Orthorhombic Cd3Be2Se4Te from first principles

Cd3Be2Se4Te was built from Cd3Zn2Se4Te (Imm2; itself a constructed crystal) by replacing Zn by Be.

Method
Our DFT code relaxed the cell in r2SCAN, with our DFT code's soft PAW datasets, plane waves to 500 eV, Gaussian smearing of 0.02 eV. That geometry also served for G0W0@HSE06 (VASP). A copy was also relaxed with PBEsol (our DFT code).

Computing times, on virtual CPUs of a shared AMD EPYC server
Method | k-points | One run
r2SCAN (our DFT code) | 6×6×6 | 2.8 min on 1 CPU
PBEsol (our DFT code) | 6×6×6 | 91 s on 1 CPU
r2SCAN+D3(BJ)-ATM+SOC (our DFT code) | 6×6×6 | 2.2 min on 4 CPUs
TM (VASP) | 6×6×6 | not given
PBE0-1/3 (our DFT code) | 4×4×4 | 2.9 min on 2 CPUs
HSE06 (our DFT code) | 4×4×4 | 2.3 min on 2 CPUs
G0W0@HSE06 (VASP) | 2×2×2 | not given
evGW0@PBEsol (VASP) | 2×2×2 | not given
One run is the wall time to compute the 10-atom cell from scratch, at fixed geometry with those k-points, plus any analysis of its bands, orbitals and charges, which differs between methods. Semilocal runs correct the energies, forces and stresses of PBE0-1/3 (our DFT code) and HSE06 (our DFT code) for a coarse k-mesh, and a single run's time leaves them out.

The G0W0@HSE06 gap is rough, as its basis and k-mesh aren't fully converged. Spin-orbit coupling is left out of the properties listed below, though the crystal holds Te.

Properties
Property | r2SCAN | G0W0@HSE06 | PBEsol
Band gap (eV) | 1.18 | 1.95 | 0.65
Formation energy (eV/atom) | −0.700 | n/a | −0.539
Volume per atom (Å³) | 24.50 | n/a | 23.84
Bulk modulus (GPa) | 52 | n/a | 53

In r2SCAN the gap is nearly direct; the valence edge is mainly Te p and Se p; the conduction edge is mainly Cd s and Se s. The self-consistent evGW0@PBEsol in the program VASP gives a band gap of 1.56 eV. PBE0-1/3 typically makes a semiconductor's gap 1.1 eV too wide. The hybrid PBE0-1/3 in our DFT code disagrees on the band gap, giving 2.76 eV.

Stability
At 0 K, PBEsol finds no imaginary vibration at the zone centre, though the machine-learned potential SevenNet-l3i5+D3(BJ) finds a vibration that is very soft or unstable.

Structure
{"space_group": "Imm2 (No. 44)", "abc_angstrom": [4.069, 21.246, 5.668], "angles": [90, 90, 90], "sites": [["Be", "4d", 0, 0.2081, 0.0107], ["Se", "4d", 0, 0.1168, 0.8207], ["Se", "4d", 0, 0.2836, 0.7286], ["Cd", "2a", 0, 0, 0.9989], ["Cd", "4d", 0, 0.3788, 0.0258], ["Te", "2b", 0.5, 0, 0.33]]}